Relaxed structures from a DFT study of P at the coincidence interface of Ir(111) with β-Si3N4(0001)

They can include metastable forms and reference structures, such as a clean host or a free molecule. Learned potentials proposed many of the starting structures, and made any amorphous part.

A periodic cell (Ir124N96PSi72), relaxed in r2SCAN with the first 67 atoms held:
293
Lattice="13.5935 0 0 -6.7967 11.7723 0 -0.6622 -0.2067 22.9038" pbc="T T T"
Ir -0.175 1.789 1.442
Ir 5.171 1.795 1.435
Ir 10.735 1.868 1.389
Ir 0.954 4.197 1.37
Ir -2.969 6.338 1.383
Ir -3.002 11.196 1.44
Ir -0.253 11.193 1.434
Ir 9.219 4.051 1.47
Ir 7.773 6.46 1.53
Ir -0.32 6.565 1.455
Ir 2.485 6.605 1.521
Ir 5.256 11.116 1.526
Ir -1.621 4.132 1.635
Ir 3.691 4.161 1.587
Ir 6.486 4.155 1.584
Ir -4.312 8.729 1.578
Ir 1.13 8.877 1.57
Ir 3.842 8.855 1.643
Ir -5.702 11.151 1.582
Ir 2.544 11.29 1.57
Ir 2.469 1.737 1.694
Ir 7.839 1.787 1.68
Ir 5.148 6.513 1.658
Ir 6.515 8.815 1.656
Ir -1.596 8.893 1.679
Si 2.797 -0.15 20.997
N 4.523 0.003 20.964
N 11.264 1.145 21
N 2.027 1.412 20.97
N 6.979 1.462 20.963
Si 5.244 1.575 20.997
N 0.154 5.288 21.009
N 8.917 5.367 21.014
N -2.249 8.92 20.965
N 1.953 9.21 21.017
N 6.962 9.413 21.047
Si -1.275 10.36 20.984
Si -1.239 2.528 21.108
Si 9.57 3.732 21.108
N 4.636 4.958 21.062
Si -1.589 5.54 21.111
Si 5.614 6.447 21.135
Si 2.742 7.613 21.112
Si 5.185 9.518 21.121
N -2.284 3.933 21.216
N 4.514 7.858 21.194
N 8.872 -0.081 22.366
Si 10.645 0.282 22.378
Si 7.887 1.444 22.43
Si 1.595 2.211 22.436
N 4.719 2.359 22.413
N 2.426 3.825 22.381
Si 4.23 4.003 22.446
Si 1.222 5.179 22.379
Si 8.481 6.345 22.387
N 6.786 6.453 22.375
N 2.162 6.594 22.355
N -4.546 8.063 22.375
Si -2.733 8.147 22.429
Si -5.604 9.538 22.435
Si 1.342 10.043 22.408
N -0.333 10.408 22.403
N 4.593 10.528 22.363
N -4.419 10.777 22.409
N -0.151 2.511 22.5
N 9.013 2.805 22.5
N -2.12 6.487 22.5
Ir 1.074 5.692 3.63
Ir 9.274 5.682 3.639
Ir 3.864 0.971 3.74
Ir 6.496 0.972 3.743
Ir 11.986 1.03 3.65
Ir 5.144 3.342 3.748
Ir -4.329 10.392 3.74
Ir 1.106 10.444 3.74
Ir -1.625 10.465 3.736
Ir 1.079 0.989 3.801
Ir 9.278 1.033 3.806
Ir -0.256 3.347 3.793
Ir 2.427 3.339 3.833
Ir 7.9 3.365 3.785
Ir 10.624 3.363 3.81
Ir -1.611 5.697 3.783
Ir 3.771 5.708 3.783
Ir 6.522 5.681 3.783
Ir -2.97 8.028 3.801
Ir -0.254 8.045 3.769
Ir 7.901 8.022 3.76
Ir 2.428 8.069 3.777
Ir 5.163 8.062 3.821
Ir 6.558 10.418 3.803
Ir 3.843 10.46 3.757
Ir 7.909 0.231 5.933
Ir -4.375 7.26 5.927
Ir -0.249 9.638 5.936
Ir -0.273 0.202 6.01
Ir 2.444 0.203 5.982
Ir 5.166 0.21 5.995
Ir 10.638 0.206 5.986
Ir -1.619 2.549 5.99
Ir 1.081 2.553 6.014
Ir 3.81 2.552 5.982
Ir 6.543 2.563 5.971
Ir 9.268 2.586 6.003
Ir -2.993 4.928 5.968
Ir -0.244 4.92 5.975
Ir 2.442 4.931 5.973
Ir 5.143 4.899 5.971
Ir 7.876 4.93 5.982
Ir -1.613 7.252 5.962
Ir 1.108 7.273 5.99
Ir 3.79 7.28 6.007
Ir 6.514 7.262 6.004
Ir -5.699 9.621 5.961
Ir -2.988 9.617 5.95
Ir 2.471 9.647 5.951
Ir 5.182 9.633 6.018
Ir -3.078 6.483 8.112
Ir -1.624 8.818 8.098
Ir 1.112 8.871 8.114
Ir -2.976 11.151 8.139
Ir -0.189 11.241 8.142
Ir 2.471 1.738 8.231
Ir 5.191 1.776 8.178
Ir 7.915 1.792 8.185
Ir 10.655 1.806 8.228
Ir 3.787 4.131 8.186
Ir 6.526 4.12 8.182
Ir -1.606 4.157 8.155
Ir 1.076 4.152 8.21
Ir 9.262 4.152 8.218
Ir -0.296 6.484 8.194
Ir 5.13 6.462 8.171
Ir -4.359 8.802 8.152
Ir 3.79 8.834 8.186
Ir 6.515 8.837 8.221
Ir -5.697 11.184 8.232
Ir 2.485 11.212 8.151
Ir -0.265 1.729 8.252
Ir 2.395 6.484 8.348
Ir 7.873 6.514 8.251
Ir 5.176 11.164 8.328
Ir -1.478 10.398 10.221
Ir 9.316 1.032 10.329
Ir 2.455 3.318 10.336
Ir 5.071 7.993 10.332
Ir -0.149 8.127 10.277
Ir 3.922 0.892 10.374
Ir 6.731 1.002 10.442
Ir -0.194 3.206 10.412
Ir 5.194 3.262 10.416
Ir 7.963 3.365 10.421
Ir 10.735 3.533 10.377
Ir 6.47 5.674 10.375
Ir -1.98 6.492 10.439
Ir -4.259 10.318 10.382
Ir 1.196 10.414 10.354
Ir 11.915 0.945 10.485
Ir 1.195 1.008 10.495
Ir 0.874 5.629 10.533
Ir 3.761 5.552 10.487
Ir 9.115 5.774 10.481
Ir 7.771 8.063 10.469
Ir 6.607 10.405 10.485
Ir 2.356 8.003 10.635
Ir 3.819 10.365 10.673
P -2.697 8.626 11.098
N 2.192 9.678 11.976
Si 5.179 1.882 12.418
Si 9.368 3.785 12.438
N 7.002 9.311 12.363
Si 5.242 9.531 12.447
Si -4.201 11.555 12.444
N 4.318 0.26 12.499
N 11.556 1.14 12.501
N 1.692 1.235 12.498
N 6.799 1.33 12.519
Si -1.186 2.627 12.488
N -2.401 3.935 12.459
N 0.097 5.404 12.493
N 8.962 5.437 12.518
Si -1.624 5.599 12.494
Si 5.777 6.313 12.473
Si 3.225 6.917 12.51
N 4.778 7.83 12.475
Si -1.373 10.546 12.499
N 4.242 5.416 12.653
N -2.301 9.025 12.682
N 9.087 0.073 13.689
Si 1.577 10.244 13.656
Si 10.868 0.24 13.779
Si 7.96 1.438 13.777
Si 1.454 2.306 13.81
N 2.186 3.926 13.753
Si 1.124 5.346 13.845
N -4.56 7.884 13.829
Si -5.591 9.304 13.811
N -0.209 10.382 13.794
N -0.246 2.636 13.945
N 4.714 2.668 13.891
N 8.956 2.893 13.868
Si 3.897 4.208 13.892
Si 8.382 6.263 13.876
N 2.21 6.762 13.894
N 4.763 10.38 13.881
N -4.569 10.699 13.908
N 6.631 6.337 13.951
N -2.098 6.446 13.953
Si -2.821 8.04 13.971
N 2.015 9.329 15.149
N 4.524 0.034 15.213
N 4.504 7.864 15.245
N 11.327 1.065 15.276
N 1.999 1.459 15.269
N 6.997 1.467 15.266
Si 5.237 1.683 15.265
Si -1.261 2.523 15.331
Si 9.519 3.754 15.3
N -2.314 3.942 15.297
N 4.476 5.022 15.339
N 0.179 5.4 15.321
N 8.833 5.38 15.325
Si -1.585 5.558 15.35
Si 5.554 6.424 15.333
Si 2.725 7.698 15.262
N 6.998 9.294 15.272
Si 5.24 9.486 15.298
Si -1.215 10.361 15.273
Si -4.056 11.615 15.285
N -2.256 8.918 15.358
Si 1.543 10.172 16.648
N 9.05 0.019 16.67
Si 10.815 0.202 16.701
Si 7.998 1.452 16.694
Si 1.517 2.329 16.71
N 4.751 2.523 16.721
N 9.027 2.897 16.743
N 2.239 3.954 16.723
Si 1.197 5.397 16.728
Si 8.322 6.241 16.745
N 2.213 6.859 16.719
N -4.548 7.866 16.738
Si -5.598 9.3 16.716
N -0.223 10.337 16.697
N 4.747 10.351 16.733
N -4.567 10.752 16.718
N -0.252 2.496 16.76
Si 4.004 4.138 16.755
N -2.059 6.429 16.786
N 6.55 6.415 16.765
Si -2.781 8.05 16.767
N 4.517 0.013 18.117
N 2.007 1.454 18.145
N 7.011 1.465 18.138
Si 5.238 1.638 18.144
N 2.019 9.301 18.113
Si -1.228 10.353 18.137
Si -4.05 11.602 18.147
N 11.324 1.049 18.15
Si -1.242 2.497 18.198
Si 9.542 3.751 18.189
N -2.285 3.933 18.22
N 4.527 4.986 18.194
N 0.207 5.399 18.171
N 8.8 5.364 18.176
Si -1.561 5.553 18.211
Si 5.558 6.435 18.209
Si 2.747 7.681 18.169
N 4.511 7.864 18.194
N -2.261 8.903 18.178
N 6.998 9.321 18.162
Si 5.227 9.487 18.184
N 9.052 0.005 19.612
Si 10.816 0.198 19.585
Si 8.012 1.45 19.571
Si 1.521 2.322 19.583
N -0.251 2.484 19.639
N 4.747 2.499 19.583
N 9.04 2.9 19.633
N 2.255 3.946 19.644
Si 4.036 4.121 19.626
Si 1.203 5.381 19.598
Si 8.318 6.232 19.607
N -2.049 6.416 19.648
N 6.56 6.434 19.635
N 2.249 6.811 19.605
N -4.56 7.86 19.64
Si -2.788 8.032 19.593
Si -5.606 9.315 19.606
Si 1.527 10.147 19.57
N -0.231 10.339 19.565
N 4.728 10.348 19.617
N -4.555 10.741 19.578

A periodic cell (Ir124N96PSi72), relaxed in r2SCAN with the first 67 atoms held:
293
Lattice="13.5935 0 0 -6.7967 11.7723 0 -0.6622 -0.2067 22.9038" pbc="T T T"
Ir -0.175 1.789 1.442
Ir 5.171 1.795 1.435
Ir 10.735 1.868 1.389
Ir 0.954 4.197 1.37
Ir -2.969 6.338 1.383
Ir -3.002 11.196 1.44
Ir -0.253 11.193 1.434
Ir 9.219 4.051 1.47
Ir 7.773 6.46 1.53
Ir -0.32 6.565 1.455
Ir 2.485 6.605 1.521
Ir 5.256 11.116 1.526
Ir -1.621 4.132 1.635
Ir 3.691 4.161 1.587
Ir 6.486 4.155 1.584
Ir -4.312 8.729 1.578
Ir 1.13 8.877 1.57
Ir 3.842 8.855 1.643
Ir -5.702 11.151 1.582
Ir 2.544 11.29 1.57
Ir 2.469 1.737 1.694
Ir 7.839 1.787 1.68
Ir 5.148 6.513 1.658
Ir 6.515 8.815 1.656
Ir -1.596 8.893 1.679
Si 2.797 -0.15 20.997
N 4.523 0.003 20.964
N 11.264 1.145 21
N 2.027 1.412 20.97
N 6.979 1.462 20.963
Si 5.244 1.575 20.997
N 0.154 5.288 21.009
N 8.917 5.367 21.014
N -2.249 8.92 20.965
N 1.953 9.21 21.017
N 6.962 9.413 21.047
Si -1.275 10.36 20.984
Si -1.239 2.528 21.108
Si 9.57 3.732 21.108
N 4.636 4.958 21.062
Si -1.589 5.54 21.111
Si 5.614 6.447 21.135
Si 2.742 7.613 21.112
Si 5.185 9.518 21.121
N -2.284 3.933 21.216
N 4.514 7.858 21.194
N 8.872 -0.081 22.366
Si 10.645 0.282 22.378
Si 7.887 1.444 22.43
Si 1.595 2.211 22.436
N 4.719 2.359 22.413
N 2.426 3.825 22.381
Si 4.23 4.003 22.446
Si 1.222 5.179 22.379
Si 8.481 6.345 22.387
N 6.786 6.453 22.375
N 2.162 6.594 22.355
N -4.546 8.063 22.375
Si -2.733 8.147 22.429
Si -5.604 9.538 22.435
Si 1.342 10.043 22.408
N -0.333 10.408 22.403
N 4.593 10.528 22.363
N -4.419 10.777 22.409
N -0.151 2.511 22.5
N 9.013 2.805 22.5
N -2.12 6.487 22.5
Ir 11.976 1.025 3.637
Ir 1.07 5.684 3.63
Ir 9.272 5.689 3.645
Ir 3.859 0.968 3.742
Ir 6.495 0.971 3.741
Ir -4.334 10.394 3.745
Ir 1.106 10.448 3.735
Ir -1.626 10.465 3.74
Ir 1.068 0.987 3.799
Ir 9.274 1.039 3.809
Ir -0.272 3.341 3.803
Ir 2.425 3.334 3.836
Ir 5.15 3.34 3.754
Ir 7.904 3.374 3.779
Ir 10.616 3.369 3.803
Ir -1.617 5.702 3.782
Ir 3.771 5.706 3.777
Ir 6.523 5.691 3.786
Ir -2.974 8.037 3.811
Ir -0.254 8.049 3.773
Ir 7.904 8.033 3.769
Ir 2.431 8.063 3.763
Ir 5.167 8.064 3.823
Ir 6.547 10.421 3.803
Ir 3.837 10.461 3.764
Ir 7.903 0.231 5.934
Ir 6.53 2.576 5.949
Ir 2.447 9.612 5.929
Ir -0.293 0.204 6.019
Ir 2.43 0.214 5.979
Ir 5.168 0.214 5.994
Ir 10.618 0.207 5.991
Ir -1.63 2.55 5.967
Ir 1.069 2.554 6.019
Ir 3.807 2.556 5.98
Ir 9.262 2.6 5.998
Ir -2.993 4.943 5.98
Ir -0.249 4.921 5.969
Ir 2.444 4.929 5.968
Ir 5.143 4.911 5.966
Ir 7.881 4.947 5.98
Ir -4.367 7.273 5.955
Ir -1.613 7.266 5.96
Ir 1.118 7.266 5.97
Ir 3.793 7.275 6.006
Ir 6.521 7.272 6.017
Ir -5.704 9.63 5.982
Ir -2.996 9.63 5.958
Ir -0.263 9.639 5.956
Ir 5.17 9.634 6.024
Ir -0.258 6.489 8.135
Ir -1.63 8.836 8.123
Ir 1.09 8.829 8.126
Ir -2.983 11.193 8.14
Ir 2.467 11.193 8.149
Ir -0.295 1.764 8.243
Ir 2.461 1.762 8.232
Ir 5.18 1.796 8.157
Ir 7.881 1.84 8.163
Ir 10.596 1.815 8.244
Ir -1.614 4.149 8.16
Ir 1.082 4.148 8.202
Ir 3.794 4.138 8.184
Ir 6.527 4.142 8.163
Ir 9.258 4.178 8.222
Ir 5.146 6.467 8.183
Ir -3.052 6.552 8.193
Ir -4.355 8.843 8.235
Ir 3.785 8.826 8.184
Ir 6.506 8.86 8.23
Ir -5.727 11.23 8.231
Ir -0.187 11.282 8.166
Ir 2.414 6.482 8.349
Ir 7.898 6.54 8.256
Ir 5.162 11.188 8.338
P 9.352 0.658 10.117
Ir -1.481 10.432 10.177
Ir 2.443 3.335 10.333
Ir -1.679 5.85 10.256
Ir -0.293 8.021 10.287
Ir 5.075 7.967 10.332
Ir -4.344 10.461 10.349
Ir 3.958 0.917 10.391
Ir -0.259 3.233 10.411
Ir 5.259 3.249 10.4
Ir 7.946 3.477 10.405
Ir 10.665 3.516 10.412
Ir 6.533 5.683 10.389
Ir 1.145 10.282 10.351
Ir 11.677 0.942 10.526
Ir 1.188 1.049 10.5
Ir 7.039 0.978 10.516
Ir 3.821 5.525 10.485
Ir 9.214 5.846 10.515
Ir 7.824 8.148 10.504
Ir 6.556 10.459 10.502
Ir 0.958 5.596 10.565
Ir -2.932 8.234 10.582
Ir 2.312 7.939 10.672
Ir 3.768 10.269 10.698
N 2.151 9.598 11.992
Si 5.222 1.837 12.405
N 7.023 9.312 12.359
Si -1.412 10.388 12.441
N 4.362 0.206 12.482
N 11.552 1.109 12.543
N 1.723 1.246 12.496
N 6.863 1.345 12.519
Si -1.177 2.575 12.497
Si 9.386 3.778 12.464
N -2.388 3.885 12.503
N 0.166 5.409 12.52
N 9.002 5.434 12.537
Si -1.556 5.531 12.504
Si 5.808 6.3 12.478
Si 3.251 6.883 12.521
N 4.801 7.807 12.475
N -2.326 8.909 12.491
Si 5.256 9.513 12.454
Si -4.173 11.561 12.452
N 4.278 5.389 12.648
N 9.085 0.03 13.702
Si 1.553 10.206 13.657
Si 10.86 0.207 13.806
Si 7.986 1.415 13.806
Si 1.473 2.297 13.821
N 2.22 3.906 13.77
N -4.558 7.874 13.839
Si -5.572 9.296 13.815
N -0.235 10.328 13.754
N 4.743 2.633 13.875
N 8.966 2.875 13.884
Si 3.932 4.177 13.888
Si 1.171 5.33 13.874
Si 8.402 6.259 13.889
N -2.078 6.419 13.909
N 2.257 6.735 13.916
Si -2.808 8.023 13.852
N 4.771 10.355 13.89
N -4.554 10.696 13.905
N -0.229 2.615 13.95
N 6.65 6.321 13.96
N 4.531 0.019 15.213
N 2.012 9.306 15.152
Si -1.221 10.333 15.241
N 11.33 1.048 15.289
N 2.013 1.447 15.277
N 7.007 1.443 15.277
Si 5.247 1.66 15.265
Si -1.251 2.506 15.333
Si 9.533 3.743 15.311
N -2.3 3.93 15.301
N 4.501 4.998 15.336
N 0.195 5.389 15.326
N 8.848 5.368 15.335
Si -1.573 5.551 15.332
Si 5.569 6.407 15.337
Si 2.745 7.686 15.274
N 4.522 7.849 15.256
N -2.257 8.892 15.287
N 7.01 9.291 15.273
Si 5.255 9.471 15.307
Si -4.043 11.604 15.289
Si 1.54 10.158 16.645
N 9.054 0.004 16.68
Si 10.819 0.189 16.712
Si 8.005 1.438 16.705
Si 1.525 2.319 16.714
N 4.758 2.511 16.717
N 2.248 3.945 16.728
Si 1.206 5.388 16.737
Si 8.332 6.234 16.749
N 2.227 6.847 16.728
N -4.543 7.858 16.736
Si -2.777 8.044 16.721
Si -5.589 9.291 16.718
N -0.227 10.319 16.675
N 4.752 10.339 16.738
N -4.559 10.742 16.721
N -0.244 2.485 16.763
N 9.034 2.885 16.751
Si 4.014 4.125 16.754
N -2.05 6.423 16.765
N 6.56 6.406 16.771
N 4.522 0.007 18.116
N 2.012 1.447 18.149
N 7.014 1.457 18.143
Si 5.241 1.63 18.144
N -2.26 8.894 18.149
N 2.018 9.293 18.114
Si -1.227 10.344 18.122
Si -4.045 11.596 18.149
N 11.327 1.044 18.155
Si -1.239 2.493 18.198
Si 9.547 3.745 18.194
N -2.281 3.93 18.219
N 4.533 4.979 18.192
N 0.21 5.395 18.173
N 8.807 5.358 18.181
Si -1.559 5.553 18.201
Si 5.564 6.428 18.21
Si 2.752 7.675 18.175
N 4.516 7.858 18.2
N 7.003 9.315 18.163
Si 5.232 9.479 18.189
N 9.053 0 19.616
Si 10.818 0.194 19.588
Si 8.015 1.446 19.575
Si 1.522 2.32 19.583
N -0.249 2.483 19.641
N 4.749 2.496 19.581
N 9.042 2.896 19.637
N 2.256 3.944 19.645
Si 4.038 4.119 19.625
Si 1.204 5.379 19.6
Si 8.322 6.231 19.607
N -2.046 6.416 19.641
N 6.563 6.431 19.637
N 2.251 6.807 19.609
N -4.557 7.86 19.639
Si -2.783 8.034 19.579
Si -5.604 9.312 19.607
Si 1.525 10.143 19.568
N -0.234 10.332 19.558
N 4.729 10.345 19.618
N -4.552 10.737 19.58

A periodic cell (Ir124N96PSi72), relaxed in r2SCAN with the first 67 atoms held:
293
Lattice="13.5935 0 0 -6.7967 11.7723 0 -0.6622 -0.2067 22.9038" pbc="T T T"
Ir -0.175 1.789 1.442
Ir 5.171 1.795 1.435
Ir 10.735 1.868 1.389
Ir 0.954 4.197 1.37
Ir -2.969 6.338 1.383
Ir -3.002 11.196 1.44
Ir -0.253 11.193 1.434
Ir 9.219 4.051 1.47
Ir 7.773 6.46 1.53
Ir -0.32 6.565 1.455
Ir 2.485 6.605 1.521
Ir 5.256 11.116 1.526
Ir -1.621 4.132 1.635
Ir 3.691 4.161 1.587
Ir 6.486 4.155 1.584
Ir -4.312 8.729 1.578
Ir 1.13 8.877 1.57
Ir 3.842 8.855 1.643
Ir -5.702 11.151 1.582
Ir 2.544 11.29 1.57
Ir 2.469 1.737 1.694
Ir 7.839 1.787 1.68
Ir 5.148 6.513 1.658
Ir 6.515 8.815 1.656
Ir -1.596 8.893 1.679
Si 2.797 -0.15 20.997
N 4.523 0.003 20.964
N 11.264 1.145 21
N 2.027 1.412 20.97
N 6.979 1.462 20.963
Si 5.244 1.575 20.997
N 0.154 5.288 21.009
N 8.917 5.367 21.014
N -2.249 8.92 20.965
N 1.953 9.21 21.017
N 6.962 9.413 21.047
Si -1.275 10.36 20.984
Si -1.239 2.528 21.108
Si 9.57 3.732 21.108
N 4.636 4.958 21.062
Si -1.589 5.54 21.111
Si 5.614 6.447 21.135
Si 2.742 7.613 21.112
Si 5.185 9.518 21.121
N -2.284 3.933 21.216
N 4.514 7.858 21.194
N 8.872 -0.081 22.366
Si 10.645 0.282 22.378
Si 7.887 1.444 22.43
Si 1.595 2.211 22.436
N 4.719 2.359 22.413
N 2.426 3.825 22.381
Si 4.23 4.003 22.446
Si 1.222 5.179 22.379
Si 8.481 6.345 22.387
N 6.786 6.453 22.375
N 2.162 6.594 22.355
N -4.546 8.063 22.375
Si -2.733 8.147 22.429
Si -5.604 9.538 22.435
Si 1.342 10.043 22.408
N -0.333 10.408 22.403
N 4.593 10.528 22.363
N -4.419 10.777 22.409
N -0.151 2.511 22.5
N 9.013 2.805 22.5
N -2.12 6.487 22.5
Ir 11.986 1.03 3.64
Ir 1.078 5.692 3.631
Ir 9.275 5.684 3.642
Ir 3.864 0.973 3.744
Ir 6.498 0.973 3.746
Ir 5.148 3.341 3.749
Ir -4.328 10.388 3.749
Ir 1.102 10.445 3.739
Ir -1.623 10.468 3.736
Ir 1.082 0.986 3.802
Ir 9.279 1.037 3.809
Ir -0.255 3.347 3.794
Ir 2.434 3.34 3.833
Ir 7.904 3.371 3.789
Ir 10.623 3.365 3.813
Ir -1.609 5.692 3.776
Ir 3.776 5.709 3.782
Ir 6.528 5.683 3.787
Ir -2.967 8.028 3.801
Ir -0.245 8.047 3.765
Ir 7.907 8.022 3.767
Ir 2.439 8.076 3.766
Ir 5.171 8.06 3.824
Ir 6.557 10.416 3.806
Ir 3.844 10.455 3.764
Ir 7.91 0.222 5.94
Ir -1.596 7.249 5.936
Ir -4.362 7.267 5.945
Ir -2.996 9.624 5.941
Ir -0.253 9.634 5.942
Ir 2.473 9.651 5.943
Ir -0.281 0.205 6.004
Ir 2.448 0.198 5.99
Ir 5.174 0.214 5.997
Ir 10.639 0.21 5.979
Ir -1.619 2.547 5.985
Ir 1.087 2.542 6.006
Ir 3.814 2.551 5.984
Ir 6.549 2.563 5.971
Ir 9.269 2.587 6.008
Ir -2.99 4.937 5.98
Ir -0.232 4.901 5.956
Ir 2.455 4.929 5.972
Ir 5.154 4.9 5.972
Ir 7.883 4.938 5.992
Ir 1.131 7.287 5.975
Ir 3.797 7.277 6.012
Ir 6.527 7.264 6.02
Ir -5.699 9.623 5.98
Ir 5.185 9.63 6.024
Ir -3.043 6.496 8.137
Ir -0.242 6.46 8.1
Ir -1.638 8.804 8.07
Ir 2.486 11.211 8.133
Ir -0.267 1.743 8.246
Ir 2.48 1.738 8.235
Ir 5.194 1.779 8.189
Ir 7.914 1.795 8.182
Ir 10.655 1.8 8.219
Ir 1.089 4.124 8.193
Ir 3.799 4.127 8.181
Ir 6.541 4.131 8.184
Ir -1.601 4.175 8.173
Ir 9.269 4.154 8.227
Ir 5.15 6.458 8.191
Ir -4.344 8.819 8.219
Ir 1.095 8.834 8.169
Ir 3.786 8.834 8.181
Ir 6.512 8.837 8.233
Ir -2.947 11.144 8.152
Ir -5.721 11.207 8.213
Ir -0.206 11.239 8.162
Ir 2.409 6.471 8.345
Ir 7.909 6.524 8.264
Ir 5.167 11.162 8.328
P -0.212 8.159 10.131
Ir -1.393 10.243 10.231
Ir 9.302 1.039 10.332
Ir 2.449 3.333 10.34
Ir -1.632 6.303 10.303
Ir 5.035 7.983 10.326
Ir -4.356 10.472 10.335
Ir 1.223 10.508 10.347
Ir 3.951 0.871 10.377
Ir 6.704 0.995 10.438
Ir -0.225 3.23 10.402
Ir 5.213 3.287 10.415
Ir 7.955 3.378 10.422
Ir 10.712 3.479 10.381
Ir 6.523 5.684 10.389
Ir 11.906 0.939 10.486
Ir 1.166 1.036 10.494
Ir 3.794 5.55 10.483
Ir 9.241 5.861 10.508
Ir 7.814 8.116 10.55
Ir 6.571 10.435 10.504
Ir 0.993 5.537 10.591
Ir 2.122 8.009 10.679
Ir 3.793 10.336 10.658
Ir -3.163 8.276 10.944
N 2.138 9.682 11.975
Si 5.169 1.859 12.412
Si 9.372 3.79 12.437
N 6.995 9.293 12.362
Si 5.223 9.521 12.438
Si -4.218 11.558 12.45
N 4.31 0.227 12.475
N 11.544 1.128 12.504
N 1.685 1.244 12.495
N 6.795 1.336 12.511
Si -1.193 2.611 12.49
N -2.396 3.927 12.453
N 0.134 5.381 12.509
N 8.984 5.443 12.529
Si -1.585 5.587 12.471
Si 5.753 6.318 12.466
Si 3.171 6.903 12.486
N 4.732 7.826 12.455
Si -1.443 10.459 12.479
N 4.228 5.41 12.646
N -2.438 9.022 12.62
N 9.066 0.063 13.689
Si 1.536 10.238 13.65
Si 10.85 0.229 13.78
Si 7.95 1.438 13.771
Si 1.448 2.301 13.817
N 2.188 3.912 13.772
Si -5.606 9.296 13.827
N -0.256 10.339 13.772
N -0.254 2.627 13.945
N 4.703 2.649 13.882
N 8.949 2.891 13.862
Si 3.896 4.197 13.888
Si 1.137 5.331 13.871
N 6.61 6.333 13.944
Si 8.361 6.254 13.881
N -2.086 6.446 13.918
N 2.211 6.744 13.911
N -4.598 7.87 13.879
Si -2.854 8.03 13.929
N 4.753 10.372 13.876
N -4.596 10.701 13.91
N 1.996 9.323 15.142
N 4.508 0.024 15.21
N 4.494 7.861 15.247
N 11.313 1.06 15.275
N 1.989 1.452 15.274
N 6.987 1.462 15.261
Si 5.225 1.67 15.262
Si -1.272 2.519 15.329
Si 9.51 3.75 15.298
N -2.323 3.941 15.29
N 4.473 5.011 15.336
N 0.171 5.391 15.329
N 8.816 5.37 15.328
Si -1.592 5.559 15.333
Si 5.541 6.419 15.331
Si 2.716 7.695 15.263
N -2.279 8.902 15.335
N 6.981 9.296 15.281
Si 5.226 9.482 15.299
Si -1.24 10.341 15.26
Si -4.069 11.608 15.287
Si 1.528 10.167 16.641
N 9.038 0.014 16.669
Si 10.803 0.199 16.702
Si 7.989 1.448 16.691
Si 1.509 2.325 16.712
N 4.743 2.516 16.718
N 9.021 2.891 16.741
N 2.232 3.951 16.728
Si 1.19 5.394 16.735
Si 8.311 6.238 16.746
N 2.207 6.857 16.723
N -4.561 7.861 16.748
Si -5.608 9.295 16.721
N -0.239 10.328 16.685
N 4.734 10.348 16.735
N -4.577 10.746 16.721
N -0.261 2.492 16.758
Si 3.997 4.131 16.754
N -2.068 6.424 16.774
N 6.539 6.413 16.763
Si -2.794 8.045 16.754
N 4.511 0.01 18.116
N 2.001 1.451 18.146
N 7.005 1.462 18.137
Si 5.232 1.634 18.143
N 2.01 9.299 18.109
Si -1.235 10.348 18.131
Si -4.056 11.599 18.147
N 11.316 1.047 18.15
Si -1.249 2.495 18.197
Si 9.536 3.747 18.187
N -2.291 3.931 18.218
N 4.522 4.983 18.192
N 0.2 5.398 18.174
N 8.793 5.359 18.176
Si -1.569 5.552 18.204
Si 5.552 6.433 18.208
Si 2.74 7.68 18.17
N 4.505 7.863 18.196
N -2.268 8.898 18.169
N 6.99 9.32 18.167
Si 5.219 9.485 18.185
N 9.048 0.003 19.613
Si 10.812 0.197 19.586
Si 8.009 1.449 19.569
Si 1.518 2.321 19.583
N -0.255 2.483 19.638
N 4.744 2.498 19.583
N 9.037 2.898 19.634
N 2.252 3.945 19.646
Si 4.033 4.12 19.626
Si 1.2 5.381 19.599
Si 8.316 6.231 19.607
N -2.052 6.415 19.645
N 6.557 6.433 19.634
N 2.246 6.811 19.607
N -4.563 7.859 19.643
Si -2.79 8.032 19.589
Si -5.609 9.314 19.607
Si 1.522 10.145 19.568
N -0.236 10.336 19.56
N 4.724 10.347 19.619
N -4.557 10.739 19.58
